Relaxed structures from a DFT study of I on N's site in free-standing monolayer h-BN

They can include metastable forms and reference structures, such as a clean host or a free molecule. Learned potentials proposed many of the starting structures, and made any amorphous part.

A slab (B81IN80, charge +1, net moment 1 μB), relaxed in rev-vdW-DF2:
162
Lattice="22.5838 0 0 -11.2919 19.5581 0 0 0 16" pbc="T T F"
I 0.1 1.513 6.709
B 1.422 2.272 8.438
N 2.533 1.46 8.777
N 1.275 3.638 8.784
B 2.522 0.015 8.945
B 3.796 2.189 8.982
B 21.247 2.178 9.036
N 3.779 3.631 9.02
B 0.019 4.35 8.959
B 2.539 4.366 8.989
B 11.254 19.485 9.028
B 5.025 0.007 9.091
N 20.065 1.428 9.129
N 5.024 1.456 9.094
N -1.222 3.587 9.067
B 5.037 4.357 9.136
N 0.009 5.78 9.072
N 2.518 5.796 9.109
B -1.249 6.513 9.144
B 1.264 6.522 9.11
N -8.793 16.68 9.148
B -7.53 17.393 9.124
B 12.539 17.392 9.136
N -7.536 18.849 9.053
N -5.023 18.84 9.149
N 10.014 18.836 9.123
N -10.051 18.879 9.054
B 7.53 0.004 9.192
B 10.036 0.002 9.249
N 17.56 1.444 9.235
N 7.53 1.453 9.204
B 6.286 2.181 9.164
B 8.788 2.177 9.242
B 18.796 2.173 9.191
N 6.281 3.627 9.182
N 18.829 3.612 9.193
B 17.563 4.346 9.228
B 20.077 4.336 9.152
B 7.538 4.352 9.235
N -2.498 5.776 9.166
N 5.027 5.799 9.189
N 17.571 5.789 9.227
B -3.761 6.512 9.203
B 3.777 6.526 9.178
B 6.284 6.525 9.241
B 16.312 6.519 9.246
N -3.759 7.958 9.209
N -1.251 7.955 9.18
N 1.258 7.961 9.17
N 3.768 7.968 9.221
N 16.314 7.965 9.24
B -5.017 8.689 9.224
B -2.507 8.687 9.201
B 0.002 8.689 9.186
B 2.514 8.692 9.211
N -5.018 10.138 9.221
N -2.509 10.134 9.211
N 0 10.134 9.213
N 2.51 10.137 9.24
N 15.057 10.142 9.241
B -6.273 10.866 9.227
B -3.764 10.863 9.215
B -1.256 10.862 9.216
B 1.254 10.862 9.233
B 13.803 10.867 9.247
N -6.276 12.317 9.218
N -3.767 12.313 9.214
N -1.257 12.31 9.225
N 1.252 12.31 9.248
N 13.801 12.319 9.233
B -7.53 13.042 9.216
B -5.021 13.04 9.211
B -2.512 13.037 9.219
B -0.003 13.036 9.239
B 12.547 13.04 9.236
N -7.534 14.497 9.195
N -5.025 14.491 9.2
N -2.514 14.487 9.218
N -0.004 14.485 9.246
N 10.037 14.492 9.247
N 12.544 14.496 9.214
B -8.787 15.218 9.187
B -6.277 15.216 9.186
B -3.767 15.213 9.204
B -1.259 15.211 9.233
B 11.29 15.21 9.216
N -6.282 16.67 9.16
N -3.77 16.664 9.195
N -1.26 16.661 9.236
N 8.776 16.658 9.229
N 11.288 16.673 9.18
B -5.02 17.389 9.166
B -2.512 17.386 9.217
B 7.514 17.371 9.238
B 10.025 17.364 9.182
N -2.513 18.836 9.221
N 7.514 18.826 9.215
B 8.747 19.537 9.157
B 6.254 19.553 9.241
B 12.542 0 9.277
B 15.046 -0.001 9.277
N 12.546 1.449 9.282
N 15.053 1.448 9.277
N 10.038 1.451 9.26
B 11.292 2.176 9.277
B 13.797 2.175 9.283
B 16.3 2.174 9.259
N 8.787 3.625 9.257
N 11.295 3.624 9.284
N 13.804 3.622 9.283
N 16.314 3.62 9.255
B 12.548 4.349 9.286
B 15.055 4.348 9.27
B 10.043 4.35 9.278
N 7.534 5.798 9.255
N 10.042 5.798 9.285
N 12.551 5.797 9.285
N 15.06 5.794 9.265
B 8.79 6.524 9.279
B 11.296 6.522 9.287
B 13.803 6.521 9.274
N 6.278 7.97 9.266
N 8.787 7.971 9.288
N 11.296 7.971 9.286
N 13.805 7.969 9.267
B 5.025 8.695 9.256
B 7.534 8.695 9.284
B 10.042 8.695 9.288
B 12.55 8.694 9.274
B 15.058 8.693 9.25
N 5.02 10.14 9.274
N 7.531 10.143 9.291
N 10.041 10.144 9.285
N 12.549 10.144 9.265
B 3.765 10.863 9.264
B 6.276 10.864 9.287
B 8.786 10.866 9.288
B 11.295 10.867 9.271
N 3.762 12.311 9.275
N 6.273 12.313 9.289
N 8.784 12.316 9.282
N 11.293 12.318 9.259
B 2.507 13.035 9.266
B 5.016 13.034 9.285
B 7.527 13.034 9.284
B 10.038 13.037 9.264
N 2.506 14.484 9.272
N 5.015 14.484 9.285
N 7.526 14.486 9.276
B 1.25 15.209 9.262
B 3.759 15.207 9.28
B 6.267 15.204 9.278
B 8.778 15.202 9.253
N 1.25 16.659 9.268
N 3.759 16.658 9.28
N 6.267 16.656 9.267
B -0.005 17.384 9.256
B 2.502 17.383 9.277
B 5.009 17.379 9.273
N -0.004 18.834 9.263
N 2.505 18.833 9.28
N 5.011 18.831 9.267

A slab (B144IN143, charge +1, net moment 1 μB), relaxed in r2SCAN+rVV10:
288
Lattice="29.9931 0 0 -14.9966 25.9748 0 0 0 16" pbc="T T F"
I 0.101 1.498 6.661
B 1.432 2.269 8.364
N 2.528 1.454 8.718
N 1.274 3.626 8.714
B 2.514 0.017 8.906
B 3.786 2.182 8.928
B 0.022 4.333 8.898
B 2.533 4.352 8.924
B 28.652 2.172 8.983
N -1.216 3.573 9.013
N 3.767 3.618 8.959
N 0.01 5.757 9.02
N 2.511 5.775 9.049
N -13.76 25.3 9.021
N -11.256 25.27 9.031
B 14.957 25.892 8.989
B 5.007 0.008 9.069
N 27.481 1.421 9.082
N 5.007 1.451 9.056
B 6.264 2.174 9.131
B 26.216 2.164 9.148
N 6.258 3.614 9.141
B 5.021 4.342 9.083
B 27.496 4.319 9.107
N -2.487 5.751 9.13
N 5.009 5.777 9.137
B -1.242 6.487 9.107
B 1.261 6.497 9.058
B 3.765 6.503 9.125
N 1.255 7.93 9.131
N -12.509 23.11 9.143
B -11.25 23.82 9.12
B 16.239 23.817 9.117
N -8.752 25.261 9.143
N 13.721 25.253 9.086
B 12.458 25.952 9.116
B 7.503 0.005 9.186
N 7.502 1.448 9.186
N 24.987 1.437 9.199
B 8.756 2.17 9.231
B 23.731 2.164 9.234
N 8.754 3.612 9.241
N 23.747 3.604 9.233
N 26.252 3.597 9.153
B 7.512 4.337 9.205
B 24.991 4.328 9.201
N 7.506 5.777 9.227
N 25.001 5.764 9.211
B -3.746 6.485 9.184
B 6.262 6.502 9.202
B 23.745 6.492 9.246
N -3.743 7.923 9.208
N -1.244 7.922 9.158
N 3.756 7.937 9.178
N 6.255 7.94 9.237
B -4.996 8.653 9.242
B -2.496 8.651 9.199
B 0.004 8.655 9.164
B 2.506 8.659 9.176
B 5.008 8.663 9.225
N -2.496 10.091 9.229
N 0.002 10.092 9.208
N 2.502 10.097 9.22
B -1.248 10.818 9.232
B 1.252 10.82 9.229
N -11.256 20.937 9.221
N -8.756 20.932 9.24
N 13.745 20.928 9.242
N 16.242 20.934 9.222
B -7.502 21.649 9.243
B 12.49 21.634 9.24
B 14.994 21.643 9.211
B -12.503 21.653 9.197
B -10.002 21.652 9.212
N -10.008 23.102 9.172
N -7.505 23.095 9.22
N 12.489 23.085 9.205
N 14.992 23.101 9.162
B -8.749 23.816 9.177
B -6.25 23.814 9.239
B 11.231 23.795 9.211
B 13.732 23.787 9.154
N 8.739 25.25 9.248
N 11.232 25.244 9.179
N -6.251 25.258 9.23
B 9.976 25.968 9.209
B 10 0.003 9.26
B 12.497 0.002 9.305
B 14.995 0.001 9.327
B 17.492 0 9.328
B 19.988 0 9.309
B 22.482 -0.002 9.27
N 9.999 1.446 9.262
N 12.498 1.445 9.308
N 14.996 1.444 9.329
N 17.495 1.443 9.327
N 19.993 1.443 9.305
N 22.491 1.442 9.264
B 11.252 2.168 9.29
B 13.748 2.167 9.322
B 16.245 2.166 9.33
B 18.742 2.166 9.318
B 21.238 2.165 9.285
N 11.251 3.61 9.297
N 13.749 3.609 9.326
N 16.247 3.609 9.331
N 18.746 3.608 9.317
N 21.246 3.607 9.284
B 10.006 4.334 9.277
B 12.502 4.332 9.316
B 14.998 4.332 9.332
B 17.496 4.331 9.326
B 19.993 4.33 9.303
B 22.491 4.33 9.262
N 10.003 5.776 9.289
N 12.501 5.775 9.323
N 14.999 5.774 9.334
N 17.498 5.773 9.327
N 19.998 5.772 9.304
N 22.498 5.769 9.266
B 8.758 6.499 9.27
B 11.254 6.498 9.313
B 13.751 6.497 9.332
B 16.248 6.496 9.333
B 18.746 6.495 9.318
B 21.245 6.494 9.289
N 8.754 7.94 9.288
N 11.252 7.94 9.321
N 13.751 7.939 9.336
N 16.249 7.938 9.335
N 18.748 7.937 9.32
N 21.248 7.935 9.294
N 23.749 7.931 9.256
B 7.507 8.663 9.275
B 10.005 8.662 9.312
B 12.502 8.661 9.333
B 15 8.661 9.338
B 17.498 8.66 9.33
B 19.997 8.659 9.31
B 22.496 8.657 9.281
N -4.995 10.093 9.259
N 5.003 10.101 9.257
N 7.502 10.103 9.295
N 10.002 10.104 9.322
N 12.501 10.104 9.336
N 15 10.103 9.339
N 17.499 10.102 9.33
N 19.998 10.101 9.313
N 22.498 10.098 9.289
B -6.247 10.82 9.28
B -3.747 10.818 9.254
B 3.753 10.823 9.253
B 6.254 10.825 9.287
B 8.753 10.825 9.315
B 11.252 10.825 9.333
B 13.75 10.825 9.338
B 16.249 10.824 9.335
B 18.747 10.824 9.323
B 21.246 10.822 9.304
N -6.247 12.262 9.29
N -3.748 12.259 9.273
N -1.249 12.259 9.26
N 1.25 12.26 9.261
N 3.75 12.263 9.28
N 6.25 12.265 9.305
N 8.751 12.267 9.325
N 11.25 12.268 9.335
N 13.75 12.268 9.337
N 16.249 12.268 9.332
N 18.747 12.267 9.322
N 21.246 12.265 9.307
B -7.498 12.986 9.3
B -4.999 12.984 9.287
B -2.5 12.983 9.275
B 0 12.984 9.271
B 2.5 12.985 9.281
B 5 12.986 9.301
B 7.501 12.987 9.321
B 10.001 12.988 9.332
B 12.5 12.988 9.335
B 14.999 12.988 9.332
B 17.498 12.988 9.325
B 19.996 12.988 9.313
N -7.499 14.43 9.302
N -5 14.427 9.296
N -2.501 14.426 9.292
N -0.001 14.426 9.293
N 2.498 14.427 9.302
N 4.998 14.428 9.316
N 7.499 14.43 9.328
N 9.999 14.431 9.332
N 12.499 14.432 9.33
N 14.998 14.433 9.324
N 17.497 14.433 9.317
N 19.995 14.432 9.309
B -3.751 15.15 9.298
B -1.251 15.149 9.298
B 1.248 15.149 9.304
B 3.748 15.149 9.315
B 6.248 15.15 9.326
B -8.749 15.153 9.303
B -6.25 15.151 9.299
B 8.749 15.15 9.331
B 11.249 15.151 9.329
B 13.748 15.152 9.322
B 16.247 15.153 9.315
B 18.746 15.153 9.308
N -8.751 16.598 9.294
N -6.252 16.596 9.298
N -3.752 16.593 9.304
N -1.253 16.592 9.31
N 1.247 16.592 9.318
N 3.747 16.592 9.326
N 6.247 16.593 9.33
N 8.748 16.594 9.329
N 11.248 16.595 9.32
N 13.748 16.597 9.31
N 16.246 16.599 9.301
N 18.744 16.599 9.295
B -10 17.319 9.287
B -7.501 17.318 9.291
B -5.002 17.316 9.3
B -2.502 17.315 9.309
B -0.003 17.314 9.318
B 2.497 17.314 9.326
B 4.996 17.313 9.33
B 7.496 17.313 9.329
B 9.997 17.312 9.32
B 12.497 17.314 9.308
B 14.997 17.316 9.296
B 17.495 17.318 9.288
N -10.003 18.767 9.268
N -7.504 18.764 9.28
N -5.004 18.761 9.296
N -2.504 18.759 9.312
N -0.004 18.757 9.324
N 2.496 18.757 9.331
N 4.996 18.757 9.332
N 7.496 18.757 9.324
N 9.996 18.758 9.309
N 12.497 18.761 9.29
N 14.996 18.764 9.275
N 17.493 18.766 9.266
B -11.251 19.486 9.253
B -8.752 19.485 9.263
B -6.252 19.483 9.282
B -3.753 19.481 9.303
B -1.253 19.48 9.319
B 1.246 19.479 9.33
B 3.745 19.478 9.333
B 6.244 19.477 9.326
B 8.744 19.475 9.311
B 11.244 19.474 9.29
B 13.745 19.478 9.27
B 16.245 19.482 9.256
N -6.255 20.928 9.269
N -3.754 20.925 9.299
N -1.254 20.924 9.32
N 1.246 20.923 9.332
N 3.746 20.922 9.332
N 6.245 20.921 9.32
N 8.744 20.92 9.297
N 11.244 20.921 9.269
B -5.002 21.647 9.279
B -2.503 21.646 9.309
B -0.004 21.645 9.327
B 2.495 21.644 9.333
B 4.993 21.642 9.325
B 7.491 21.64 9.304
B 9.99 21.636 9.273
N -5.004 23.092 9.27
N -2.503 23.09 9.307
N -0.004 23.088 9.328
N 2.496 23.088 9.332
N 4.995 23.087 9.32
N 7.493 23.086 9.291
N 9.99 23.083 9.25
B -3.751 23.812 9.288
B -1.252 23.811 9.319
B 1.246 23.81 9.331
B 3.743 23.809 9.326
B 6.24 23.807 9.303
B 8.736 23.803 9.263
N -3.751 25.256 9.286
N -1.252 25.254 9.319
N 1.247 25.253 9.331
N 3.746 25.253 9.323
N 6.243 25.252 9.295

A slab (B81IN80), relaxed in rev-vdW-DF2:
162
Lattice="22.5838 0 0 -11.2919 19.5581 0 0 0 16" pbc="T T F"
I 0.47 1.72 6.537
B 1.411 2.263 8.508
N 2.531 1.474 8.946
N 1.287 3.628 8.946
B 3.784 2.191 9.122
N 3.789 3.636 9.124
B 2.535 4.354 9.122
B 2.479 0.052 9.193
B 0.03 4.294 9.193
B 5.038 4.357 9.238
B 5.004 0.017 9.299
N 5.022 1.463 9.263
B 6.28 2.183 9.307
N 6.287 3.631 9.294
B 7.541 4.354 9.345
N 0.017 5.748 9.3
N 2.524 5.791 9.263
N 5.033 5.803 9.294
B 1.262 6.498 9.298
B 3.776 6.52 9.307
B 6.286 6.527 9.345
N -7.56 18.872 9.301
B 7.519 0.007 9.371
B 10.03 0.001 9.415
B 22.469 0.157 9.407
N 12.547 1.448 9.439
N 20.083 1.414 9.443
N 7.53 1.456 9.359
N 10.038 1.451 9.41
B 21.408 1.995 9.407
B 18.833 2.149 9.441
B 8.786 2.178 9.383
B 11.294 2.175 9.424
B 13.804 2.171 9.446
N -1.176 3.487 9.36
N 8.792 3.627 9.38
N 11.301 3.624 9.423
N 13.812 3.62 9.444
N 16.327 3.611 9.448
N 18.851 3.589 9.436
B -2.449 4.262 9.403
B 12.557 4.347 9.434
B 15.071 4.34 9.445
B 17.591 4.325 9.441
B 10.048 4.351 9.404
N -2.473 5.729 9.399
N 7.541 5.803 9.358
N 10.049 5.801 9.407
N 12.559 5.797 9.434
N 15.072 5.789 9.443
N 17.587 5.772 9.436
B -3.732 6.477 9.421
B -1.234 6.477 9.373
B 8.795 6.527 9.392
B 11.305 6.524 9.424
B 13.816 6.519 9.439
B 16.33 6.507 9.44
N -3.747 7.935 9.424
N -1.245 7.934 9.398
N 1.258 7.949 9.354
N 3.771 7.966 9.358
N 6.283 7.974 9.379
N 8.794 7.976 9.407
N 11.303 7.975 9.429
N 13.813 7.97 9.439
N 16.324 7.958 9.438
B -5.002 8.675 9.432
B -2.498 8.667 9.417
B 0.003 8.671 9.386
B 2.511 8.681 9.371
B 5.025 8.693 9.382
B 7.537 8.699 9.403
B 10.048 8.701 9.424
B 12.558 8.699 9.437
B 15.069 8.692 9.439
N -5.014 10.131 9.433
N -2.508 10.123 9.423
N -0.002 10.124 9.408
N 2.508 10.131 9.401
N 5.021 10.141 9.409
N 7.534 10.148 9.422
N 15.061 10.144 9.439
N 10.045 10.151 9.433
N 12.554 10.151 9.439
B -6.269 10.868 9.436
B -3.762 10.857 9.429
B -1.256 10.852 9.42
B 1.251 10.853 9.412
B 3.762 10.859 9.414
B 6.276 10.867 9.424
B 8.789 10.875 9.433
B 11.299 10.879 9.439
B 13.807 10.877 9.439
N -6.28 12.324 9.433
N -3.771 12.311 9.43
N -1.262 12.304 9.427
N 1.247 12.304 9.427
N 3.758 12.308 9.432
N 6.273 12.315 9.439
N 8.786 12.325 9.443
N 11.295 12.331 9.443
N 13.799 12.331 9.438
B -5.025 13.045 9.429
B -2.517 13.035 9.429
B -0.008 13.03 9.43
B 2.501 13.03 9.434
B 5.013 13.033 9.441
B 7.527 13.042 9.445
B -7.535 13.061 9.432
B 10.039 13.055 9.445
B 12.546 13.062 9.439
N -7.548 14.519 9.424
N -5.034 14.498 9.423
N -2.522 14.486 9.427
N -0.011 14.481 9.435
N 2.499 14.48 9.444
N 10.036 14.507 9.448
N 12.538 14.518 9.436
B -6.289 15.234 9.417
B -3.777 15.217 9.42
B -1.266 15.209 9.43
B 1.243 15.205 9.441
B 11.286 15.245 9.441
B -8.803 15.261 9.421
N -8.822 16.725 9.399
N -6.298 16.686 9.398
N -3.78 16.668 9.408
N -1.267 16.659 9.427
N 1.243 16.655 9.444
N 11.279 16.704 9.436
B -7.554 17.424 9.373
B -5.035 17.398 9.387
B -2.522 17.388 9.412
B -0.011 17.382 9.435
B 10.023 17.408 9.441
B -10.08 17.479 9.403
N -5.034 18.847 9.354
N -2.519 18.837 9.402
N -0.009 18.832 9.432
N 10.011 18.859 9.443
N -10.115 18.97 9.36
B 1.247 19.556 9.441
N 15.057 1.443 9.454
N 17.568 1.436 9.454
B 16.316 2.163 9.452
N 5.009 14.481 9.451
N 7.524 14.491 9.453
B 3.753 15.204 9.451
B 6.263 15.205 9.455
B 8.777 15.221 9.452
N 3.751 16.653 9.456
N 6.258 16.651 9.461
N 8.773 16.67 9.453
B 2.497 17.379 9.451
B 5.004 17.377 9.46
B 7.509 17.373 9.459
N 2.499 18.829 9.452
N 5.003 18.825 9.461
N 7.5 18.818 9.463
B 6.254 19.548 9.46
B 8.741 19.534 9.454
B 3.753 19.553 9.456

A slab (B144IN143), relaxed in r2SCAN+rVV10:
288
Lattice="29.9931 0 0 -14.9966 25.9748 0 0 0 16" pbc="T T F"
I 0.478 1.718 6.53
B 1.417 2.261 8.496
N 2.522 1.469 8.94
N 1.284 3.614 8.94
B 3.77 2.184 9.117
N 3.774 3.622 9.116
B 2.527 4.337 9.116
B 2.467 0.055 9.194
B 0.032 4.273 9.193
B 5.018 4.34 9.232
B 4.983 0.021 9.302
N 5.003 1.46 9.262
B 6.255 2.176 9.304
N 6.262 3.617 9.289
B 7.51 4.337 9.338
N 0.02 5.722 9.305
N 2.516 5.767 9.261
N 5.014 5.779 9.288
B 1.26 6.47 9.3
B 3.763 6.494 9.303
B 6.262 6.5 9.338
N -11.281 25.296 9.307
B 7.489 0.011 9.372
B 9.992 0.005 9.41
B 12.493 0.002 9.432
B 14.992 0 9.445
B 29.875 0.157 9.41
N 9.999 1.448 9.403
N 12.498 1.445 9.429
N 14.997 1.443 9.444
N 27.501 1.406 9.449
N 7.5 1.453 9.357
B 28.82 1.984 9.41
B 26.256 2.138 9.45
B 8.752 2.171 9.378
B 11.25 2.169 9.415
B 13.748 2.166 9.436
B 16.247 2.164 9.449
N -1.168 3.469 9.364
N 8.757 3.614 9.372
N 11.254 3.612 9.413
N 13.752 3.61 9.435
N 16.252 3.608 9.449
N 26.276 3.571 9.445
B -2.438 4.239 9.41
B 10.006 4.335 9.395
B 12.504 4.333 9.425
B 15.003 4.331 9.442
N -2.46 5.7 9.408
N 25.019 5.742 9.447
N 7.51 5.779 9.35
N 10.008 5.778 9.398
N 12.506 5.776 9.426
N 15.005 5.775 9.442
B -3.714 6.443 9.432
B -1.226 6.446 9.381
B 8.759 6.5 9.382
B 11.257 6.499 9.415
B 13.756 6.498 9.435
B 16.256 6.495 9.448
N -3.726 7.895 9.436
N -1.235 7.897 9.407
N 1.257 7.914 9.357
N 3.758 7.933 9.354
N 6.258 7.941 9.371
N 8.758 7.943 9.397
N 11.257 7.942 9.42
N 13.756 7.941 9.437
N 16.256 7.939 9.448
B -4.977 8.629 9.445
B -2.483 8.625 9.427
B 0.008 8.633 9.392
B 2.504 8.645 9.37
B 5.007 8.658 9.375
B 7.508 8.663 9.393
B 10.007 8.664 9.414
B 12.507 8.664 9.432
B 15.006 8.663 9.444
N -4.986 10.077 9.446
N -2.49 10.073 9.434
N 0.005 10.079 9.413
N 2.502 10.089 9.399
N 5.004 10.1 9.4
N 7.505 10.105 9.411
N 10.006 10.107 9.424
N 12.506 10.107 9.436
N 15.006 10.107 9.446
B -6.236 10.808 9.45
B -3.739 10.802 9.442
B -1.245 10.802 9.428
B 1.251 10.808 9.412
B 3.751 10.816 9.407
B 6.253 10.823 9.412
B 8.755 10.827 9.423
B 11.255 10.829 9.434
B 13.755 10.829 9.443
B 16.255 10.828 9.449
N -3.745 12.249 9.444
N -1.249 12.249 9.434
N -6.243 12.255 9.45
N 1.249 12.253 9.425
N 3.749 12.259 9.422
N 6.251 12.265 9.426
N 8.753 12.269 9.433
N 11.254 12.272 9.44
N 13.754 12.273 9.447
B -4.994 12.977 9.447
B -2.498 12.974 9.44
B -0.001 12.974 9.432
B 2.498 12.978 9.427
B 4.998 12.983 9.428
B 7.501 12.988 9.433
B 10.003 12.992 9.44
B 12.503 12.995 9.446
B 15.003 12.996 9.45
N -5 14.423 9.447
N -2.502 14.42 9.443
N -0.004 14.419 9.438
N 2.496 14.422 9.435
N 4.997 14.426 9.437
N 7.499 14.43 9.441
N 10.001 14.435 9.446
B -3.752 15.146 9.445
B -1.254 15.143 9.441
B 1.245 15.143 9.438
B 3.745 15.145 9.439
B 6.246 15.148 9.442
B -6.25 15.151 9.448
B 8.748 15.153 9.447
N -8.755 16.606 9.449
N -6.255 16.597 9.447
N -3.756 16.591 9.445
N -1.257 16.588 9.443
N 1.243 16.587 9.443
N 3.743 16.589 9.444
N 6.244 16.591 9.448
B -10.004 17.335 9.449
B -7.505 17.326 9.447
B -5.006 17.317 9.445
B -2.506 17.312 9.444
B -0.007 17.31 9.444
B 2.492 17.31 9.445
B 4.993 17.311 9.449
N -10.012 18.783 9.446
N -7.511 18.771 9.444
N -5.01 18.763 9.444
N -2.509 18.757 9.444
N -0.009 18.754 9.445
N 2.491 18.753 9.448
N 17.487 18.785 9.45
B -11.262 19.514 9.445
B -8.761 19.501 9.442
B -6.26 19.489 9.442
B -3.759 19.482 9.443
B -1.259 19.478 9.445
B 1.241 19.476 9.448
N -8.767 20.946 9.435
N -6.263 20.934 9.437
N -3.761 20.926 9.44
N -1.26 20.922 9.444
N 1.24 20.92 9.449
N -11.272 20.965 9.436
N 16.233 20.961 9.447
B -2.509 21.646 9.441
B -0.009 21.643 9.447
B -12.523 21.702 9.432
B -10.018 21.677 9.428
B -7.514 21.66 9.43
B -5.011 21.651 9.435
N -10.025 23.122 9.408
N -7.515 23.104 9.415
N -5.011 23.095 9.428
N -2.509 23.09 9.438
N -0.009 23.087 9.447
N 14.981 23.135 9.445
N -12.54 23.159 9.408
B -8.766 23.83 9.394
B -6.261 23.819 9.415
B -3.758 23.813 9.43
B -1.258 23.81 9.442
B 13.73 23.834 9.449
B -13.794 23.909 9.41
B -11.276 23.855 9.382
N -8.764 25.271 9.359
N -6.258 25.262 9.402
N -3.755 25.257 9.425
N -1.255 25.254 9.44
N 13.718 25.278 9.449
N -13.826 25.393 9.364
B 17.491 -0.002 9.455
N 17.496 1.441 9.455
N 19.995 1.439 9.462
N 22.495 1.435 9.466
N 24.997 1.427 9.463
B 18.747 2.162 9.458
B 21.247 2.158 9.464
B 23.749 2.151 9.463
N 18.752 3.605 9.457
N 21.255 3.601 9.462
N 23.762 3.592 9.46
B 17.503 4.328 9.453
B 20.005 4.324 9.459
B 22.51 4.317 9.46
B 25.021 4.302 9.451
N 17.505 5.772 9.452
N 20.007 5.767 9.458
N 22.511 5.759 9.458
B 18.757 6.491 9.455
B 21.26 6.485 9.457
B 23.766 6.472 9.452
N 18.757 7.935 9.454
N 21.259 7.928 9.456
N 23.762 7.916 9.451
B 22.511 8.645 9.453
B 17.507 8.66 9.451
B 20.008 8.654 9.455
N 17.505 10.104 9.451
N 20.006 10.099 9.454
N 22.506 10.09 9.452
B 18.755 10.825 9.453
B 21.256 10.818 9.453
N 16.253 12.273 9.451
N 18.752 12.27 9.453
N 21.251 12.263 9.452
B -7.492 12.984 9.451
B 17.502 12.995 9.452
B 20.001 12.991 9.453
N -7.499 14.43 9.45
N 12.502 14.439 9.45
N 15.001 14.441 9.452
N 17.499 14.441 9.453
N 19.996 14.437 9.452
B -8.748 15.159 9.451
B 11.25 15.158 9.45
B 13.751 15.163 9.453
B 16.249 15.165 9.453
B 18.747 15.164 9.452
N 8.746 16.596 9.452
N 11.249 16.602 9.455
N 13.749 16.608 9.456
N 16.246 16.611 9.454
N 18.741 16.611 9.452
B 7.494 17.313 9.453
B 9.996 17.319 9.456
B 12.498 17.327 9.457
B 14.996 17.334 9.456
B 17.493 17.337 9.452
N 4.991 18.754 9.453
N 7.491 18.755 9.458
N 9.994 18.761 9.46
N 12.496 18.771 9.46
N 14.994 18.781 9.456
B 3.74 19.475 9.452
B 6.24 19.475 9.457
B 8.741 19.477 9.461
B 11.243 19.486 9.462
B 13.744 19.5 9.459
B 16.239 19.511 9.451
N 3.739 20.918 9.455
N 6.238 20.918 9.461
N 8.738 20.919 9.465
N 11.241 20.928 9.465
N 13.742 20.947 9.459
B 2.49 21.641 9.453
B 4.988 21.64 9.459
B 7.487 21.639 9.465
B 9.986 21.64 9.467
B 12.488 21.656 9.462
B 14.986 21.683 9.451
N 2.49 23.085 9.454
N 4.988 23.083 9.462
N 7.485 23.081 9.468
N 9.981 23.08 9.47
N 12.485 23.099 9.462
B 1.242 23.808 9.451
B 3.74 23.806 9.458
B 6.237 23.804 9.465
B 8.733 23.801 9.47
B 11.227 23.799 9.468
N 3.742 25.249 9.459
N 6.239 25.247 9.466
N 8.732 25.244 9.47
N 11.218 25.236 9.47
N 1.244 25.251 9.451
B 12.453 25.949 9.46
B 4.992 25.97 9.463
B 7.487 25.968 9.468
B 9.978 25.963 9.468
